Relaxed structures from a DFT study of CHCHC(O)CHCC adsorbed on Rh(211)

They can include metastable forms and reference structures, such as a clean host or a free molecule. Learned potentials proposed many of the starting structures, and made any amorphous part.

A slab (C6H3ORh72), relaxed in rev-vdW-DF2 with the first 36 atoms held:
82
Lattice="10.4379 0 0 -2.0876 10.227 0 0 0 25" pbc="T T F"
Rh 9.394 0.852 6
Rh 7.307 2.557 6
Rh 5.219 4.261 6
Rh 3.131 5.966 6
Rh 1.044 7.67 6
Rh -1.044 9.375 6
Rh 3.479 0 6.778
Rh 1.392 1.704 6.778
Rh -0.696 3.409 6.778
Rh 7.654 5.114 6.778
Rh 5.567 6.818 6.778
Rh 3.479 8.523 6.778
Rh 5.915 0.852 7.556
Rh 3.827 2.557 7.556
Rh 1.74 4.261 7.556
Rh -0.348 5.966 7.556
Rh 8.002 7.67 7.556
Rh 5.915 9.375 7.556
Rh 0 0 8.334
Rh 8.35 1.704 8.334
Rh 6.263 3.409 8.334
Rh 4.175 5.114 8.334
Rh 2.088 6.818 8.334
Rh 0 8.523 8.334
Rh 2.436 0.852 9.112
Rh 0.348 2.557 9.112
Rh 8.698 4.261 9.112
Rh 6.611 5.966 9.112
Rh 4.523 7.67 9.112
Rh 2.436 9.375 9.112
Rh 6.959 0 9.89
Rh 4.871 1.704 9.89
Rh 2.783 3.409 9.89
Rh 0.696 5.114 9.89
Rh -1.392 6.818 9.89
Rh 6.959 8.523 9.89
Rh 3.128 5.953 10.649
Rh -1.051 9.363 10.647
Rh 9.388 0.839 10.659
Rh 7.305 2.551 10.653
Rh 5.211 4.255 10.653
Rh 1.036 7.662 10.662
Rh 1.381 1.667 11.425
Rh 9.736 3.397 11.382
Rh 7.636 5.095 11.398
Rh 5.548 6.796 11.412
Rh 3.467 8.496 11.411
Rh 1.382 10.206 11.409
Rh 5.928 0.864 12.177
Rh 3.827 2.537 12.2
Rh 1.744 4.255 12.176
Rh -0.354 5.962 12.178
Rh 7.979 7.658 12.156
Rh 5.889 9.377 12.188
Rh 8.354 1.704 13.028
Rh 6.267 3.411 13.024
Rh 4.178 5.12 13.033
Rh 2.07 6.781 12.993
Rh 10.433 0.017 13.076
Rh 0.039 8.512 13.091
Rh 0.323 2.586 13.702
Rh 8.679 4.229 13.685
Rh 6.593 5.931 13.701
Rh 2.461 9.372 13.711
Rh 2.443 0.905 13.848
Rh 4.476 7.622 13.832
Rh 4.91 1.764 14.441
Rh 2.732 3.452 14.429
Rh 0.637 5.074 14.416
Rh 9.006 6.767 14.452
Rh 6.933 8.455 14.457
Rh 4.875 10.121 14.475
C -1.585 8.889 14.653
C -0.32 9.357 14.944
C 4.072 8.593 15.609
C 2.614 8.72 15.74
C 0.471 10.136 15.816
H 2.017 7.821 15.95
C 1.946 9.996 15.912
O 4.695 0.857 16.256
H 4.67 8.197 16.447
H 2.075 0.481 16.617

A slab (C6H3ORh72), relaxed in rev-vdW-DF2 with the first 36 atoms held:
82
Lattice="10.4379 0 0 -2.0876 10.227 0 0 0 25" pbc="T T F"
Rh 9.394 0.852 6
Rh 7.307 2.557 6
Rh 5.219 4.261 6
Rh 3.131 5.966 6
Rh 1.044 7.67 6
Rh -1.044 9.375 6
Rh 3.479 0 6.778
Rh 1.392 1.704 6.778
Rh -0.696 3.409 6.778
Rh 7.654 5.114 6.778
Rh 5.567 6.818 6.778
Rh 3.479 8.523 6.778
Rh 5.915 0.852 7.556
Rh 3.827 2.557 7.556
Rh 1.74 4.261 7.556
Rh -0.348 5.966 7.556
Rh 8.002 7.67 7.556
Rh 5.915 9.375 7.556
Rh 0 0 8.334
Rh 8.35 1.704 8.334
Rh 6.263 3.409 8.334
Rh 4.175 5.114 8.334
Rh 2.088 6.818 8.334
Rh 0 8.523 8.334
Rh 2.436 0.852 9.112
Rh 0.348 2.557 9.112
Rh 8.698 4.261 9.112
Rh 6.611 5.966 9.112
Rh 4.523 7.67 9.112
Rh 2.436 9.375 9.112
Rh 6.959 0 9.89
Rh 4.871 1.704 9.89
Rh 2.783 3.409 9.89
Rh 0.696 5.114 9.89
Rh -1.392 6.818 9.89
Rh 6.959 8.523 9.89
Rh 5.213 4.248 10.649
Rh 3.131 5.958 10.644
Rh 9.393 0.834 10.654
Rh 7.301 2.537 10.658
Rh 1.03 7.657 10.651
Rh -1.057 9.362 10.663
Rh 1.388 1.677 11.423
Rh 9.727 3.374 11.415
Rh 7.641 5.086 11.396
Rh 5.561 6.8 11.394
Rh 3.456 8.495 11.403
Rh 1.359 10.21 11.421
Rh 5.897 0.852 12.177
Rh 3.825 2.561 12.186
Rh 1.728 4.261 12.175
Rh -0.345 5.96 12.182
Rh 8.005 7.661 12.192
Rh 5.903 9.36 12.158
Rh 6.263 3.403 13.029
Rh 4.195 5.127 13.007
Rh 2.084 6.806 13.027
Rh -0.016 8.492 13.018
Rh 0.057 0 13.119
Rh 8.338 1.707 13.069
Rh 8.681 4.295 13.707
Rh 6.596 5.932 13.687
Rh 4.497 7.632 13.696
Rh 2.408 9.331 13.68
Rh 2.512 0.833 13.773
Rh 0.348 2.635 13.756
Rh 4.892 1.661 14.422
Rh 2.864 3.463 14.441
Rh 9.011 6.773 14.43
Rh 0.691 5.109 14.54
Rh 6.916 8.469 14.469
Rh 4.776 10.157 14.46
C 8.752 0.268 14.732
C 9.965 0.884 14.908
C 0.123 1.87 15.738
O 2.252 0.789 15.877
C 1.562 1.887 15.989
C 1.832 4.435 16.056
H 9.916 2.469 16.391
C 2.194 3.123 16.472
H 2.298 5.269 16.602
H 2.978 2.982 17.227

A slab (C6H3ORh72), relaxed in rev-vdW-DF2 with the first 36 atoms held:
82
Lattice="10.4379 0 0 -2.0876 10.227 0 0 0 25" pbc="T T F"
Rh 9.394 0.852 6
Rh 7.307 2.557 6
Rh 5.219 4.261 6
Rh 3.131 5.966 6
Rh 1.044 7.67 6
Rh -1.044 9.375 6
Rh 3.479 0 6.778
Rh 1.392 1.704 6.778
Rh -0.696 3.409 6.778
Rh 7.654 5.114 6.778
Rh 5.567 6.818 6.778
Rh 3.479 8.523 6.778
Rh 5.915 0.852 7.556
Rh 3.827 2.557 7.556
Rh 1.74 4.261 7.556
Rh -0.348 5.966 7.556
Rh 8.002 7.67 7.556
Rh 5.915 9.375 7.556
Rh 0 0 8.334
Rh 8.35 1.704 8.334
Rh 6.263 3.409 8.334
Rh 4.175 5.114 8.334
Rh 2.088 6.818 8.334
Rh 0 8.523 8.334
Rh 2.436 0.852 9.112
Rh 0.348 2.557 9.112
Rh 8.698 4.261 9.112
Rh 6.611 5.966 9.112
Rh 4.523 7.67 9.112
Rh 2.436 9.375 9.112
Rh 6.959 0 9.89
Rh 4.871 1.704 9.89
Rh 2.783 3.409 9.89
Rh 0.696 5.114 9.89
Rh -1.392 6.818 9.89
Rh 6.959 8.523 9.89
Rh 7.293 2.549 10.621
Rh 5.205 4.24 10.649
Rh 3.13 5.957 10.641
Rh 1.037 7.672 10.637
Rh 9.401 0.82 10.658
Rh -1.065 9.363 10.669
Rh 1.359 1.679 11.43
Rh 9.732 3.4 11.39
Rh 7.639 5.079 11.414
Rh 5.551 6.795 11.4
Rh 3.461 8.493 11.405
Rh 1.368 10.205 11.403
Rh 5.903 0.822 12.155
Rh 3.823 2.549 12.184
Rh 1.731 4.253 12.181
Rh -0.346 5.97 12.181
Rh 7.999 7.668 12.189
Rh 5.915 9.349 12.19
Rh 8.355 1.701 12.925
Rh 4.176 5.094 13.025
Rh 2.066 6.812 13.02
Rh 0.011 8.528 13.001
Rh 6.277 3.402 13.072
Rh -2.087 10.224 13.319
Rh 2.493 0.866 13.712
Rh 6.574 5.942 13.677
Rh 4.45 7.599 13.685
Rh 2.447 9.364 13.706
Rh 0.359 2.592 13.799
Rh 8.688 4.271 13.799
Rh 2.785 3.391 14.425
Rh 0.698 5.135 14.429
Rh 6.885 0.026 14.467
Rh 4.892 1.711 14.457
Rh -1.358 6.873 14.48
Rh 6.885 8.307 14.54
C 7.038 2.118 14.604
C 8.347 2.577 14.902
C -1.602 9.935 15.413
C 9.702 0.509 15.452
C 9.596 2 15.461
C 8.627 8.479 15.613
H 1.428 0.186 15.748
O 6.496 10.036 15.719
H -0.404 2.509 16.333
H 8.649 8.125 16.665

A slab (C6H3ORh72), relaxed in rev-vdW-DF2 with the first 36 atoms held:
82
Lattice="10.4379 0 0 -2.0876 10.227 0 0 0 25" pbc="T T F"
Rh 9.394 0.852 6
Rh 7.307 2.557 6
Rh 5.219 4.261 6
Rh 3.131 5.966 6
Rh 1.044 7.67 6
Rh -1.044 9.375 6
Rh 3.479 0 6.778
Rh 1.392 1.704 6.778
Rh -0.696 3.409 6.778
Rh 7.654 5.114 6.778
Rh 5.567 6.818 6.778
Rh 3.479 8.523 6.778
Rh 5.915 0.852 7.556
Rh 3.827 2.557 7.556
Rh 1.74 4.261 7.556
Rh -0.348 5.966 7.556
Rh 8.002 7.67 7.556
Rh 5.915 9.375 7.556
Rh 0 0 8.334
Rh 8.35 1.704 8.334
Rh 6.263 3.409 8.334
Rh 4.175 5.114 8.334
Rh 2.088 6.818 8.334
Rh 0 8.523 8.334
Rh 2.436 0.852 9.112
Rh 0.348 2.557 9.112
Rh 8.698 4.261 9.112
Rh 6.611 5.966 9.112
Rh 4.523 7.67 9.112
Rh 2.436 9.375 9.112
Rh 6.959 0 9.89
Rh 4.871 1.704 9.89
Rh 2.783 3.409 9.89
Rh 0.696 5.114 9.89
Rh -1.392 6.818 9.89
Rh 6.959 8.523 9.89
Rh 9.373 0.844 10.642
Rh 7.297 2.553 10.649
Rh 3.132 5.941 10.618
Rh 1.043 7.66 10.631
Rh -1.063 9.372 10.624
Rh 5.217 4.253 10.652
Rh 1.375 1.679 11.435
Rh 9.725 3.389 11.404
Rh 7.639 5.1 11.398
Rh 5.543 6.803 11.402
Rh 3.462 8.51 11.426
Rh 1.371 10.208 11.423
Rh 5.896 0.832 12.189
Rh 3.815 2.554 12.184
Rh 1.738 4.272 12.178
Rh -0.35 5.948 12.172
Rh 7.996 7.68 12.176
Rh 5.922 9.373 12.207
Rh 10.417 0.011 12.961
Rh 8.346 1.717 13.045
Rh 4.177 5.115 13.027
Rh 2.154 6.784 13.004
Rh -0.031 8.512 12.987
Rh 6.254 3.402 13.051
Rh 0.327 2.576 13.702
Rh 8.67 4.235 13.703
Rh 6.582 5.965 13.687
Rh 4.583 7.697 13.732
Rh 2.346 0.871 13.864
Rh 2.383 9.35 14.02
Rh 4.867 1.726 14.428
Rh 2.723 3.444 14.425
Rh 8.949 6.749 14.444
C 1.254 7.781 14.422
Rh 4.875 10.225 14.428
Rh 0.696 5.147 14.53
Rh 7.003 8.564 14.51
C 0.468 7.055 15.333
C 3.458 0.087 15.49
C -0.028 10.223 15.849
C -0.964 9.084 15.962
C -0.581 7.658 16.11
O 8.226 9.36 16.093
H 4.069 0.716 16.193
H 1.675 0.816 16.475
H -1.029 7.156 16.976

A slab (C6H3ORh72), relaxed in rev-vdW-DF2 with the first 36 atoms held:
82
Lattice="10.4379 0 0 -2.0876 10.227 0 0 0 25" pbc="T T F"
Rh 9.394 0.852 6
Rh 7.307 2.557 6
Rh 5.219 4.261 6
Rh 3.131 5.966 6
Rh 1.044 7.67 6
Rh -1.044 9.375 6
Rh 3.479 0 6.778
Rh 1.392 1.704 6.778
Rh -0.696 3.409 6.778
Rh 7.654 5.114 6.778
Rh 5.567 6.818 6.778
Rh 3.479 8.523 6.778
Rh 5.915 0.852 7.556
Rh 3.827 2.557 7.556
Rh 1.74 4.261 7.556
Rh -0.348 5.966 7.556
Rh 8.002 7.67 7.556
Rh 5.915 9.375 7.556
Rh 0 0 8.334
Rh 8.35 1.704 8.334
Rh 6.263 3.409 8.334
Rh 4.175 5.114 8.334
Rh 2.088 6.818 8.334
Rh 0 8.523 8.334
Rh 2.436 0.852 9.112
Rh 0.348 2.557 9.112
Rh 8.698 4.261 9.112
Rh 6.611 5.966 9.112
Rh 4.523 7.67 9.112
Rh 2.436 9.375 9.112
Rh 6.959 0 9.89
Rh 4.871 1.704 9.89
Rh 2.783 3.409 9.89
Rh 0.696 5.114 9.89
Rh -1.392 6.818 9.89
Rh 6.959 8.523 9.89
Rh 7.29 2.551 10.623
Rh 5.198 4.246 10.642
Rh 3.123 5.96 10.646
Rh 1.043 7.67 10.634
Rh 9.392 0.833 10.654
Rh -1.062 9.361 10.671
Rh 1.37 1.697 11.429
Rh 9.733 3.405 11.396
Rh 7.629 5.087 11.404
Rh 5.547 6.799 11.401
Rh 3.465 8.503 11.407
Rh 1.371 10.205 11.411
Rh 5.909 0.812 12.188
Rh 3.831 2.549 12.185
Rh 1.728 4.25 12.183
Rh -0.35 5.968 12.167
Rh 8.006 7.664 12.18
Rh 5.927 9.359 12.186
Rh 0.024 0.016 13.026
Rh 8.344 1.723 12.952
Rh 6.246 3.42 13.038
Rh 4.159 5.106 13.028
Rh 2.068 6.818 13.034
Rh -0.001 8.517 13.026
Rh 2.458 0.854 13.712
Rh 6.578 5.966 13.692
Rh 4.47 7.625 13.677
Rh 2.416 9.363 13.706
Rh 8.67 4.307 13.78
Rh 0.322 2.558 13.861
Rh 2.762 3.368 14.422
Rh 0.685 5.115 14.417
Rh 9.002 6.789 14.419
Rh 4.893 1.713 14.465
Rh 6.951 0.012 14.583
C 6.96 2.159 14.567
Rh 6.84 8.326 14.589
C 8.234 2.707 14.899
O 7.984 10.033 15.212
C 9.423 2.109 15.534
C 9.23 0.642 15.758
C 5.662 8.97 16.077
C 8.098 0.082 16.447
H 9.872 2.666 16.37
H 5.008 8.35 16.698
H 7.606 0.646 17.244
